Relaxed structures from a DFT study of Cl substituting for Co at the coincidence interface of Si-terminated CoSi2(111) with N-terminated wurtzite AlN(000-1)

They can include metastable forms and reference structures, such as a clean host or a free molecule. Learned potentials proposed many of the starting structures, and made any amorphous part.

A periodic cell (Al52ClCo35N52Si72), relaxed in r2SCAN with the first 53 atoms held:
212
Lattice="11.2757 0 0 -5.6379 9.765 0 -1.1469 0.1713 22.6088" pbc="T T T"
Co 1.336 0.037 0.411
Co 5.09 0.062 0.425
Co 3.143 3.246 0.444
Co -0.554 3.274 0.433
Co -2.417 6.636 0.377
Co 5.113 6.554 0.401
Co 3.284 9.759 0.373
Co 6.971 3.286 0.582
Si -0.534 5.492 1.172
Si 3.195 5.456 1.185
Si 1.358 8.713 1.197
Si 5.07 2.213 1.343
Si 8.859 2.172 1.307
Si 6.989 5.485 1.274
Si 5.119 8.709 1.316
Si -2.42 8.757 1.317
Si 1.305 2.182 1.351
N 0.176 6.709 19.482
N 4.488 2.232 19.63
N 7.559 2.936 19.614
N -0.649 3.712 19.625
N 2.351 4.533 19.625
N 5.415 5.24 19.62
N -2.798 5.924 19.609
N 3.19 7.514 19.621
N -2.012 8.928 19.637
N 0.988 9.7 19.614
N 9.715 0.719 19.677
N 1.488 1.466 19.693
N -5.023 8.213 19.681
Al 6.229 1.706 20.177
Al 4.09 4 20.186
Al 7.144 4.7 20.184
Al -1.04 5.482 20.207
Al 1.856 6.281 20.202
Al -0.272 8.388 20.196
Al 3.259 0.918 20.273
Al -1.973 2.517 20.271
Al 1.117 3.248 20.291
Al 4.889 6.96 20.266
Al -3.301 7.631 20.295
Al 2.716 9.279 20.291
Al 0.179 0.21 20.4
Si 0.177 4.501 22.486
Si -5.459 7.832 22.547
Si 2.111 7.807 22.468
Si -1.71 7.852 22.473
Si -1.66 1.294 22.553
Si 2.057 1.276 22.568
Si 5.848 1.311 22.583
Si 3.943 4.515 22.59
Si -3.594 4.557 22.588
Co 0.189 6.721 22.59
Si 5.096 6.532 2.741
Si -2.409 6.559 2.739
Si 1.354 6.551 2.712
Si 3.238 9.769 2.747
Si 1.35 0.025 2.787
Si 5.093 0.026 2.77
Si -0.526 3.251 2.772
Si 3.224 3.252 2.792
Si 6.973 3.259 2.835
Co -0.493 5.46 3.433
Co 3.196 5.449 3.47
Co 6.973 5.47 3.506
Co 1.342 8.7 3.489
Co 5.104 8.686 3.549
Co 8.865 2.147 3.557
Co 1.36 2.184 3.608
Co 5.103 2.156 3.629
Co -2.416 8.71 3.575
Si -2.395 4.368 4.141
Si -0.524 1.081 4.334
Si 1.346 4.348 4.324
Si 5.087 4.363 4.265
Si -4.294 7.622 4.33
Si -0.534 7.614 4.302
Si 3.215 7.617 4.301
Si 3.223 1.083 4.435
Si 6.995 1.069 4.373
Si -0.508 5.405 5.717
Si 6.959 5.441 5.734
Si 8.883 2.062 5.82
Si 3.208 5.417 5.758
Si -2.401 8.687 5.845
Si 1.336 8.704 5.819
Si 5.111 8.692 5.806
Si 5.128 2.093 5.89
Si 1.387 2.165 5.871
Co -2.403 4.307 6.369
Co -0.492 1.052 6.645
Co 5.092 4.371 6.582
Co -0.53 7.536 6.631
Co 3.195 7.599 6.627
Co -4.301 7.609 6.697
Co 3.237 1.028 6.825
Co 1.364 4.38 6.77
Co 7.069 1.01 6.898
Si -0.574 3.238 7.123
Si 7.032 3.256 7.077
Si -2.433 6.415 7.06
Si 1.333 6.537 7.136
Si 5.077 6.508 7.112
Si 3.252 3.206 7.264
Si -0.498 9.703 7.365
Si -4.289 9.797 7.422
Si 3.377 9.7 7.491
Si 5.242 3.719 8.748
Si -2.482 4.197 8.658
Si 3.458 7.526 8.834
Si -0.463 1.2 8.914
Si -1.208 7.466 8.86
Si -4.771 7.842 8.884
Si 1.785 4.181 9.023
Si 7.342 0.562 9.204
Co 7.17 2.755 9.249
Co -3.187 6.35 9.217
Co -0.415 3.548 9.311
Co 5.19 5.98 9.299
Co 3.504 2.423 9.383
Co -1.479 9.635 9.392
Cl 1.529 7.037 9.937
Co 3.672 9.59 9.926
Si -1.147 5.51 10.219
Si 5.51 1.716 10.298
Si 9.117 2.246 10.284
Si 6.953 4.766 10.285
Si 3.71 4.469 10.372
Si 0.14 8.819 10.44
Co -5.03 9.646 10.404
Si 1.118 2.481 10.473
Si -3.132 8.225 10.484
Si 4.928 7.765 10.63
Si 2.727 0.822 10.675
N 6.042 1.749 12.114
N 9.21 2.473 12.096
N 7.038 4.777 12.108
N -1.125 5.517 12.061
N 1.052 3.121 12.198
N 3.985 4.112 12.155
N -0.154 8.525 12.173
N 2.799 9.293 12.215
N 4.936 7.146 12.29
N -3.193 7.807 12.254
N 0.201 0.239 12.395
N 3.136 0.982 12.41
Al 7.447 2.981 12.643
Al -0.711 3.714 12.641
N 1.92 6.249 12.633
Al 5.309 5.34 12.741
Al -2.865 6.005 12.689
Al 9.725 0.708 12.757
Al 4.394 2.322 12.804
Al 2.263 4.504 12.836
Al 0.204 6.742 12.792
Al 1.118 9.817 12.775
Al 3.146 7.577 12.86
Al -4.963 8.319 12.887
Al -1.898 9.028 12.868
Al 1.418 1.451 12.996
N 7.514 2.988 14.57
N -0.704 3.741 14.571
N 5.349 5.262 14.638
N -2.885 5.98 14.595
N 9.719 0.767 14.683
N 4.487 2.27 14.687
N 2.325 4.416 14.722
N 0.086 6.77 14.683
N -1.974 9.009 14.724
N 1.035 9.78 14.664
N 1.457 1.485 14.828
N 3.243 7.562 14.752
N -4.994 8.24 14.753
Al 1.904 6.25 15.093
Al 6.227 1.757 15.246
Al -2.01 2.502 15.214
Al 7.09 4.738 15.207
Al -1.158 5.475 15.212
Al 0.149 0.225 15.323
Al 3.207 0.996 15.315
Al 1.007 3.239 15.311
Al 4.057 4.008 15.29
Al 4.947 7.015 15.293
Al -3.272 7.727 15.284
Al -0.25 8.514 15.278
Al 2.784 9.294 15.275
N 6.234 1.738 17.144
N -1.995 2.487 17.126
N 7.115 4.724 17.115
N -1.137 5.454 17.094
N 1.914 6.245 17.06
N -0.264 8.5 17.143
N 0.164 0.217 17.21
N 3.208 0.97 17.197
N 1.032 3.233 17.191
N 4.08 3.997 17.175
N 4.95 6.991 17.18
N -3.289 7.714 17.168
N 2.766 9.274 17.167
Al 0.183 6.721 17.617
Al 4.497 2.237 17.742
Al 7.553 2.971 17.717
Al -0.694 3.727 17.738
Al 2.328 4.521 17.714
Al 5.39 5.246 17.732
Al -2.842 5.962 17.72
Al 3.189 7.5 17.701
Al -1.998 8.969 17.747
Al 1.029 9.737 17.729
Al 9.711 0.733 17.775
Al 1.465 1.475 17.785
Al -5.026 8.233 17.782

A periodic cell (Al52ClCo35N52Si72), relaxed in r2SCAN with the first 53 atoms held:
212
Lattice="11.2757 0 0 -5.6379 9.765 0 -1.1469 0.1713 22.6088" pbc="T T T"
Co 1.336 0.037 0.411
Co 5.09 0.062 0.425
Co 3.143 3.246 0.444
Co -0.554 3.274 0.433
Co -2.417 6.636 0.377
Co 5.113 6.554 0.401
Co 3.284 9.759 0.373
Co 6.971 3.286 0.582
Si -0.534 5.492 1.172
Si 3.195 5.456 1.185
Si 1.358 8.713 1.197
Si 5.07 2.213 1.343
Si 8.859 2.172 1.307
Si 6.989 5.485 1.274
Si 5.119 8.709 1.316
Si -2.42 8.757 1.317
Si 1.305 2.182 1.351
N 0.176 6.709 19.482
N 4.488 2.232 19.63
N 7.559 2.936 19.614
N -0.649 3.712 19.625
N 2.351 4.533 19.625
N 5.415 5.24 19.62
N -2.798 5.924 19.609
N 3.19 7.514 19.621
N -2.012 8.928 19.637
N 0.988 9.7 19.614
N 9.715 0.719 19.677
N 1.488 1.466 19.693
N -5.023 8.213 19.681
Al 6.229 1.706 20.177
Al 4.09 4 20.186
Al 7.144 4.7 20.184
Al -1.04 5.482 20.207
Al 1.856 6.281 20.202
Al -0.272 8.388 20.196
Al 3.259 0.918 20.273
Al -1.973 2.517 20.271
Al 1.117 3.248 20.291
Al 4.889 6.96 20.266
Al -3.301 7.631 20.295
Al 2.716 9.279 20.291
Al 0.179 0.21 20.4
Si 0.177 4.501 22.486
Si -5.459 7.832 22.547
Si 2.111 7.807 22.468
Si -1.71 7.852 22.473
Si -1.66 1.294 22.553
Si 2.057 1.276 22.568
Si 5.848 1.311 22.583
Si 3.943 4.515 22.59
Si -3.594 4.557 22.588
Co 0.189 6.721 22.59
Si 1.346 6.539 2.698
Si 5.083 6.533 2.741
Si -2.428 6.561 2.735
Si 3.225 9.767 2.739
Si 1.321 0.025 2.78
Si 5.076 0.036 2.771
Si -0.539 3.247 2.765
Si 3.197 3.251 2.791
Si 6.959 3.261 2.838
Co -0.51 5.454 3.414
Co 8.857 2.145 3.547
Co 3.186 5.444 3.467
Co 6.962 5.469 3.509
Co 1.33 8.69 3.455
Co 1.326 2.171 3.617
Co 5.068 2.171 3.619
Co -2.446 8.722 3.563
Co 5.08 8.687 3.56
Si -2.406 4.366 4.143
Si -0.559 7.611 4.222
Si 6.965 1.068 4.323
Si 1.328 4.348 4.313
Si 5.075 4.371 4.281
Si -4.319 7.625 4.315
Si 3.187 7.601 4.306
Si -0.547 1.073 4.367
Si 3.188 1.093 4.431
Si -0.52 5.423 5.697
Si 6.95 5.467 5.743
Si 8.856 2.101 5.786
Si 3.172 5.422 5.76
Si -2.487 8.717 5.831
Si 1.285 8.655 5.757
Si 5.067 8.688 5.823
Si 1.323 2.133 5.89
Si 5.08 2.134 5.865
Co -2.411 4.327 6.376
Co -0.599 7.58 6.487
Co 5.107 4.399 6.615
Co 3.117 7.567 6.638
Co -0.594 1.03 6.745
Co 6.986 1.038 6.731
Co 1.323 4.361 6.683
Co -4.347 7.646 6.678
Co 3.167 1.056 6.829
Si -0.584 3.243 7.137
Si 7.048 3.256 7.062
Si -2.454 6.455 7.067
Si 5.02 6.559 7.143
Si 3.238 3.234 7.233
Si -0.584 9.703 7.249
Si 3.188 9.693 7.187
Si 1.172 6.544 7.318
Si -4.348 9.803 7.579
Si -2.406 4.243 8.645
Si 5.346 3.634 8.709
Si -0.931 7.451 8.737
Si 3.108 6.825 8.831
Si 1.861 4.28 8.928
Si -4.616 7.734 8.879
Si 6.784 0.437 8.986
Si -0.442 1.38 8.983
Co 7.292 2.672 9.246
Co -0.243 3.755 9.297
Co 5.203 5.84 9.285
Co -2.886 6.346 9.298
Co -1.184 9.658 9.416
Co 3.474 2.612 9.453
Co 0.962 6.29 9.617
Cl 3.473 8.68 10.107
Si 9.24 2.417 10.283
Si 7.043 4.784 10.263
Co -4.855 9.673 10.297
Si 5.529 1.798 10.369
Si 1.234 2.525 10.422
Si -1.069 5.524 10.353
Si 0.385 8.432 10.425
Si 3.972 4.433 10.484
Si -2.956 8.223 10.473
Si 2.898 0.832 10.625
Si 5.163 7.503 10.629
N 6.074 1.771 12.145
N 9.281 2.463 12.098
N 7.101 4.768 12.109
N 1.108 3.119 12.171
N 4.068 4.136 12.237
N -1.095 5.485 12.162
N -0.12 8.494 12.191
N 0.224 0.236 12.298
N 1.954 6.245 12.284
N 5.018 7.127 12.319
N -3.151 7.82 12.255
N 3.196 0.982 12.395
Al 7.506 2.97 12.657
Al -0.653 3.693 12.68
Al -2.827 6.011 12.711
N 2.771 9.306 12.668
Al 9.767 0.711 12.814
Al 2.291 4.533 12.794
Al 5.41 5.335 12.811
Al 0.27 6.727 12.77
Al 1.069 9.815 12.849
Al 1.456 1.432 12.947
Al 4.43 2.322 12.854
Al 3.162 7.537 12.857
Al -4.915 8.349 12.887
Al -1.847 9.022 12.871
N 7.554 2.981 14.586
N -0.665 3.733 14.592
N -2.853 5.985 14.614
N 9.799 0.793 14.724
N 4.5 2.286 14.717
N 2.337 4.462 14.684
N 5.406 5.258 14.681
N 0.173 6.753 14.671
N 3.255 7.46 14.748
N -1.956 8.998 14.729
N 0.973 9.804 14.733
N 1.497 1.483 14.792
N -4.975 8.254 14.752
Al 2.793 9.281 15.111
Al -1.972 2.501 15.245
Al 7.139 4.73 15.236
Al -1.114 5.476 15.203
Al 1.928 6.238 15.234
Al 0.194 0.238 15.347
Al 3.233 0.988 15.318
Al 6.24 1.772 15.284
Al 1.044 3.235 15.296
Al 4.074 4.027 15.291
Al 4.976 7.011 15.306
Al -3.256 7.729 15.291
Al -0.238 8.5 15.294
N -1.98 2.491 17.145
N 7.134 4.723 17.132
N -1.118 5.455 17.089
N 1.925 6.238 17.12
N 2.781 9.265 17.103
N 0.19 0.22 17.224
N 3.221 0.969 17.199
N 6.245 1.75 17.17
N 1.056 3.232 17.179
N 4.085 4.004 17.174
N 4.966 6.997 17.187
N -3.278 7.713 17.173
N -0.259 8.486 17.155
Al 0.183 6.721 17.637
Al 4.507 2.239 17.746
Al 7.568 2.972 17.731
Al -0.676 3.726 17.737
Al 2.342 4.51 17.738
Al 5.403 5.249 17.735
Al -2.825 5.963 17.722
Al 3.207 7.521 17.702
Al 1.053 9.731 17.707
Al 9.714 0.72 17.756
Al 1.481 1.475 17.793
Al -5.011 8.235 17.789
Al -1.987 8.968 17.752

A periodic cell (Al52ClCo35N52Si72), relaxed in r2SCAN with the first 53 atoms held:
212
Lattice="11.2757 0 0 -5.6379 9.765 0 -1.1469 0.1713 22.6088" pbc="T T T"
Co 1.336 0.037 0.411
Co 5.09 0.062 0.425
Co 3.143 3.246 0.444
Co -0.554 3.274 0.433
Co -2.417 6.636 0.377
Co 5.113 6.554 0.401
Co 3.284 9.759 0.373
Co 6.971 3.286 0.582
Si -0.534 5.492 1.172
Si 3.195 5.456 1.185
Si 1.358 8.713 1.197
Si 5.07 2.213 1.343
Si 8.859 2.172 1.307
Si 6.989 5.485 1.274
Si 5.119 8.709 1.316
Si -2.42 8.757 1.317
Si 1.305 2.182 1.351
N 0.176 6.709 19.482
N 4.488 2.232 19.63
N 7.559 2.936 19.614
N -0.649 3.712 19.625
N 2.351 4.533 19.625
N 5.415 5.24 19.62
N -2.798 5.924 19.609
N 3.19 7.514 19.621
N -2.012 8.928 19.637
N 0.988 9.7 19.614
N 9.715 0.719 19.677
N 1.488 1.466 19.693
N -5.023 8.213 19.681
Al 6.229 1.706 20.177
Al 4.09 4 20.186
Al 7.144 4.7 20.184
Al -1.04 5.482 20.207
Al 1.856 6.281 20.202
Al -0.272 8.388 20.196
Al 3.259 0.918 20.273
Al -1.973 2.517 20.271
Al 1.117 3.248 20.291
Al 4.889 6.96 20.266
Al -3.301 7.631 20.295
Al 2.716 9.279 20.291
Al 0.179 0.21 20.4
Si 0.177 4.501 22.486
Si -5.459 7.832 22.547
Si 2.111 7.807 22.468
Si -1.71 7.852 22.473
Si -1.66 1.294 22.553
Si 2.057 1.276 22.568
Si 5.848 1.311 22.583
Si 3.943 4.515 22.59
Si -3.594 4.557 22.588
Co 0.189 6.721 22.59
Si 1.355 6.546 2.703
Si 5.1 6.544 2.748
Si -2.414 6.557 2.735
Si 3.228 9.776 2.735
Si 5.097 0.038 2.763
Si -0.532 3.244 2.767
Si 3.21 3.24 2.797
Si 6.979 3.246 2.839
Si -4.292 9.782 2.779
Co 3.206 5.443 3.437
Co -0.503 5.455 3.413
Co 6.977 5.452 3.498
Co 1.338 8.702 3.46
Co 8.876 2.139 3.582
Co 1.33 2.151 3.628
Co 5.098 2.165 3.625
Co -2.405 8.713 3.556
Co 5.087 8.716 3.564
Si -2.394 4.366 4.149
Si 1.345 4.353 4.27
Si 5.085 4.367 4.275
Si -4.299 7.616 4.262
Si -0.528 7.606 4.261
Si 3.199 7.601 4.272
Si -0.542 1.079 4.394
Si 3.225 1.086 4.418
Si 6.991 1.069 4.374
Si -0.504 5.425 5.697
Si 3.199 5.415 5.717
Si 6.978 5.45 5.739
Si -2.379 8.672 5.819
Si 1.331 8.677 5.764
Si 5.052 8.721 5.835
Si 1.349 2.14 5.895
Si 5.117 2.131 5.881
Si 8.897 2.081 5.851
Co -2.396 4.33 6.388
Co 1.352 4.357 6.591
Co 5.093 4.382 6.614
Co -0.496 7.549 6.567
Co -4.31 7.632 6.551
Co 3.161 7.568 6.557
Co 7.049 1.029 6.821
Co 3.244 1.052 6.805
Co -0.561 1.04 6.999
Si -0.543 3.316 7.144
Si 7.033 3.276 7.091
Si -2.409 6.458 7.117
Si 5.051 6.547 7.085
Si 3.206 3.256 7.239
Si -4.263 9.728 7.198
Si -0.525 9.682 7.308
Si 1.306 6.458 7.354
Si 3.18 9.554 7.508
Si -4.391 6.942 8.646
Si -2.363 4.094 8.682
Si 5.259 3.696 8.78
Si 3.163 7.193 8.753
Si -0.629 7.302 8.817
Si 1.452 4.285 8.875
Si 6.919 0.487 9.053
Si 10.307 0.743 9.192
Co 5.067 5.848 9.22
Co 7.186 2.712 9.259
Co 3.397 2.655 9.408
Co -0.47 2.969 9.352
Co -2.516 6.186 9.371
Co -1.085 9.516 9.509
Cl -4.939 9.056 10.024
Co 1.415 6.355 10.057
Co 2.904 8.958 10.142
Si 7.029 4.857 10.195
Si -0.69 5.224 10.308
Si 5.456 1.789 10.366
Si 8.986 2.263 10.426
Si 3.588 4.598 10.389
Si -2.612 8.034 10.427
Si 1.307 2.554 10.527
Si 0.565 8.437 10.541
Si 4.65 7.47 10.553
Si 3.107 0.934 10.666
N 7.053 4.812 12.061
N -1.031 5.389 12.133
N 6.038 1.795 12.154
N 9.175 2.44 12.187
N 1.122 3.155 12.238
N 3.981 4.173 12.166
N 1.912 6.253 12.236
N -3.147 7.84 12.169
N 4.949 7.159 12.256
N -0.111 8.491 12.252
N 2.743 9.305 12.268
N 3.205 0.984 12.435
N 0.173 0.294 12.565
Al -2.809 5.992 12.61
Al 7.427 3.024 12.68
Al -0.676 3.628 12.723
Al 5.345 5.358 12.727
Al 9.711 0.688 12.834
Al 4.401 2.379 12.846
Al 2.271 4.553 12.835
Al 0.229 6.699 12.777
Al 3.12 7.573 12.801
Al -4.959 8.357 12.849
Al 1.072 9.849 12.826
Al -1.855 9.026 12.878
Al 1.457 1.448 12.992
N 7.51 3.012 14.597
N -0.69 3.698 14.622
N 5.367 5.272 14.627
N -2.849 5.984 14.551
N 9.67 0.752 14.739
N 4.487 2.3 14.715
N 2.321 4.498 14.709
N 0.16 6.737 14.672
N 3.202 7.519 14.699
N -4.983 8.214 14.724
N -1.964 8.998 14.729
N 1.02 9.8 14.703
N 1.505 1.51 14.835
Al 0.161 0.232 15.245
Al 7.11 4.764 15.206
Al -1.136 5.459 15.196
Al 3.227 0.995 15.328
Al 6.226 1.781 15.274
Al -2.023 2.49 15.251
Al 1.035 3.245 15.32
Al 4.065 4.041 15.291
Al 1.91 6.259 15.252
Al 4.946 7.018 15.269
Al -3.266 7.716 15.27
Al -0.24 8.498 15.271
Al 2.76 9.273 15.287
N -1.997 2.489 17.149
N 7.12 4.736 17.113
N -1.131 5.457 17.084
N 1.92 6.249 17.126
N -0.262 8.49 17.137
N 0.171 0.219 17.174
N 3.22 0.968 17.206
N 6.236 1.744 17.161
N 1.047 3.241 17.195
N 4.08 4.009 17.173
N 4.943 6.999 17.162
N -3.287 7.712 17.159
N 2.763 9.257 17.172
Al 0.17 6.723 17.637
Al 4.499 2.242 17.747
Al 7.554 2.98 17.727
Al -0.688 3.727 17.738
Al 2.336 4.512 17.742
Al 5.395 5.257 17.732
Al -2.837 5.966 17.721
Al 3.203 7.508 17.732
Al -1.996 8.965 17.747
Al 1.027 9.736 17.731
Al 9.72 0.727 17.764
Al 1.467 1.468 17.777
Al -5.024 8.242 17.769

A periodic cell (Al52ClCo35N52Si72), relaxed in r2SCAN with the first 53 atoms held:
212
Lattice="11.2757 0 0 -5.6379 9.765 0 -1.1469 0.1713 22.6088" pbc="T T T"
Co 1.336 0.037 0.411
Co 5.09 0.062 0.425
Co 3.143 3.246 0.444
Co -0.554 3.274 0.433
Co -2.417 6.636 0.377
Co 5.113 6.554 0.401
Co 3.284 9.759 0.373
Co 6.971 3.286 0.582
Si -0.534 5.492 1.172
Si 3.195 5.456 1.185
Si 1.358 8.713 1.197
Si 5.07 2.213 1.343
Si 8.859 2.172 1.307
Si 6.989 5.485 1.274
Si 5.119 8.709 1.316
Si -2.42 8.757 1.317
Si 1.305 2.182 1.351
N 0.176 6.709 19.482
N 4.488 2.232 19.63
N 7.559 2.936 19.614
N -0.649 3.712 19.625
N 2.351 4.533 19.625
N 5.415 5.24 19.62
N -2.798 5.924 19.609
N 3.19 7.514 19.621
N -2.012 8.928 19.637
N 0.988 9.7 19.614
N 9.715 0.719 19.677
N 1.488 1.466 19.693
N -5.023 8.213 19.681
Al 6.229 1.706 20.177
Al 4.09 4 20.186
Al 7.144 4.7 20.184
Al -1.04 5.482 20.207
Al 1.856 6.281 20.202
Al -0.272 8.388 20.196
Al 3.259 0.918 20.273
Al -1.973 2.517 20.271
Al 1.117 3.248 20.291
Al 4.889 6.96 20.266
Al -3.301 7.631 20.295
Al 2.716 9.279 20.291
Al 0.179 0.21 20.4
Si 0.177 4.501 22.486
Si -5.459 7.832 22.547
Si 2.111 7.807 22.468
Si -1.71 7.852 22.473
Si -1.66 1.294 22.553
Si 2.057 1.276 22.568
Si 5.848 1.311 22.583
Si 3.943 4.515 22.59
Si -3.594 4.557 22.588
Co 0.189 6.721 22.59
Si -2.406 6.546 2.739
Si 1.354 6.53 2.697
Si 5.106 6.532 2.749
Si 3.256 9.753 2.747
Si -0.528 3.225 2.775
Si 3.197 3.223 2.796
Si 6.984 3.243 2.841
Si -4.298 9.768 2.79
Si -0.542 9.772 2.767
Co -0.493 5.432 3.418
Co 3.193 5.434 3.442
Co 8.878 2.124 3.545
Co 6.992 5.465 3.516
Co 1.363 8.677 3.453
Co 1.332 2.136 3.645
Co 5.083 2.133 3.606
Co -2.423 8.697 3.582
Co 5.114 8.672 3.607
Si -2.384 4.342 4.178
Si 5.085 4.361 4.179
Si -0.516 7.594 4.234
Si 6.996 1.044 4.334
Si 1.351 4.323 4.324
Si 3.22 7.578 4.32
Si -0.54 1.043 4.435
Si 3.202 1.058 4.448
Si -4.289 7.611 4.381
Si -0.46 5.398 5.704
Si 3.188 5.393 5.749
Si 8.872 2.06 5.789
Si 6.994 5.443 5.759
Si 1.384 8.635 5.762
Si 1.355 2.047 5.942
Si 5.093 2.052 5.853
Si -2.424 8.673 5.86
Si 5.111 8.651 5.917
Co -2.349 4.284 6.432
Co 5.098 4.313 6.426
Co -0.466 7.538 6.494
Co 3.188 7.506 6.641
Co 7.054 1.002 6.737
Co 1.35 4.311 6.708
Co -4.258 7.587 6.821
Co -0.612 1.019 6.872
Co 3.197 0.991 6.893
Si 6.998 3.232 6.995
Si -0.527 3.218 7.077
Si -2.328 6.436 7.084
Si 3.265 3.211 7.224
Si 5.073 6.415 7.21
Si -0.509 9.678 7.239
Si 1.287 6.462 7.463
Si 3.179 9.541 7.539
Si -4.349 9.782 7.724
Si 5.28 3.92 8.647
Si -2.685 4.402 8.594
Si -0.713 7.546 8.712
Si 3.153 7.247 8.925
Si 6.881 0.582 8.968
Si 1.752 4.28 8.956
Si -4.662 7.646 9.044
Si -0.851 0.849 9.121
Co 7.161 2.851 9.204
Co -2.702 6.517 9.287
Co 3.556 2.599 9.402
Co 5.064 6.048 9.421
Co -1.02 9.724 9.419
Cl -0.926 3.809 9.841
Co 1.171 6.547 9.938
Si 6.966 5.019 10.234
Co 2.724 9.127 10.24
Si 5.511 1.923 10.348
Si 1.319 2.441 10.319
Co -4.831 9.754 10.252
Si 8.709 1.777 10.354
Si 3.806 4.52 10.421
Si -0.934 5.884 10.461
Si 4.803 8.011 10.549
Si -2.97 8.311 10.519
Si 3 0.858 10.632
Si 0.466 8.582 10.558
N 6.05 1.843 12.139
N 9.143 2.385 12.074
N 1.042 3.143 12.066
N 7.07 4.87 12.08
N 3.989 4.183 12.193
N -1.116 5.531 12.206
N 1.878 6.28 12.207
N 4.936 7.25 12.224
N 0.202 0.273 12.306
N -3.173 7.878 12.284
N -0.152 8.57 12.281
N 2.731 9.304 12.31
N 3.196 1.033 12.414
Al 7.448 3.06 12.647
Al -0.74 3.665 12.618
Al 2.214 4.556 12.739
Al 5.33 5.439 12.694
Al -2.86 6.069 12.723
Al 6.704 0.126 12.835
Al 9.73 0.692 12.78
Al 4.402 2.392 12.841
Al 0.233 6.784 12.808
Al 3.121 7.555 12.771
Al 1.432 1.479 12.902
Al -4.957 8.37 12.854
Al -1.877 9.081 12.91
N -0.711 3.727 14.546
N 7.515 3.033 14.576
N 2.293 4.499 14.642
N 5.359 5.309 14.608
N -2.877 6.019 14.618
N 9.72 0.76 14.685
N 4.483 2.32 14.71
N 0.154 6.775 14.691
N 3.197 7.526 14.685
N -5.001 8.276 14.731
N 1.026 9.832 14.71
N 1.463 1.517 14.761
N -1.969 9.037 14.758
Al -2.018 2.505 15.213
Al 7.09 4.779 15.212
Al -1.143 5.483 15.188
Al 1.905 6.266 15.229
Al 0.164 0.257 15.309
Al 3.202 1.03 15.31
Al 6.225 1.808 15.271
Al 1.009 3.261 15.271
Al 4.046 4.069 15.255
Al 4.937 7.046 15.262
Al -3.28 7.761 15.289
Al -0.241 8.534 15.284
Al 2.773 9.286 15.256
N -1.997 2.495 17.122
N 4.069 4.025 17.15
N 7.109 4.742 17.116
N -1.132 5.462 17.078
N 1.919 6.254 17.111
N -0.264 8.506 17.148
N 0.17 0.238 17.198
N 3.202 0.992 17.193
N 6.232 1.759 17.158
N 1.038 3.249 17.16
N 4.943 7.014 17.158
N -3.295 7.73 17.171
N 2.77 9.271 17.153
Al 0.17 6.732 17.632
Al 4.492 2.259 17.739
Al 7.553 2.988 17.723
Al -0.692 3.734 17.732
Al 2.33 4.52 17.733
Al 5.386 5.266 17.728
Al -2.841 5.975 17.716
Al 3.2 7.517 17.724
Al -2.001 8.986 17.746
Al 1.03 9.749 17.727
Al 9.712 0.74 17.77
Al 1.465 1.49 17.787
Al -5.027 8.249 17.78
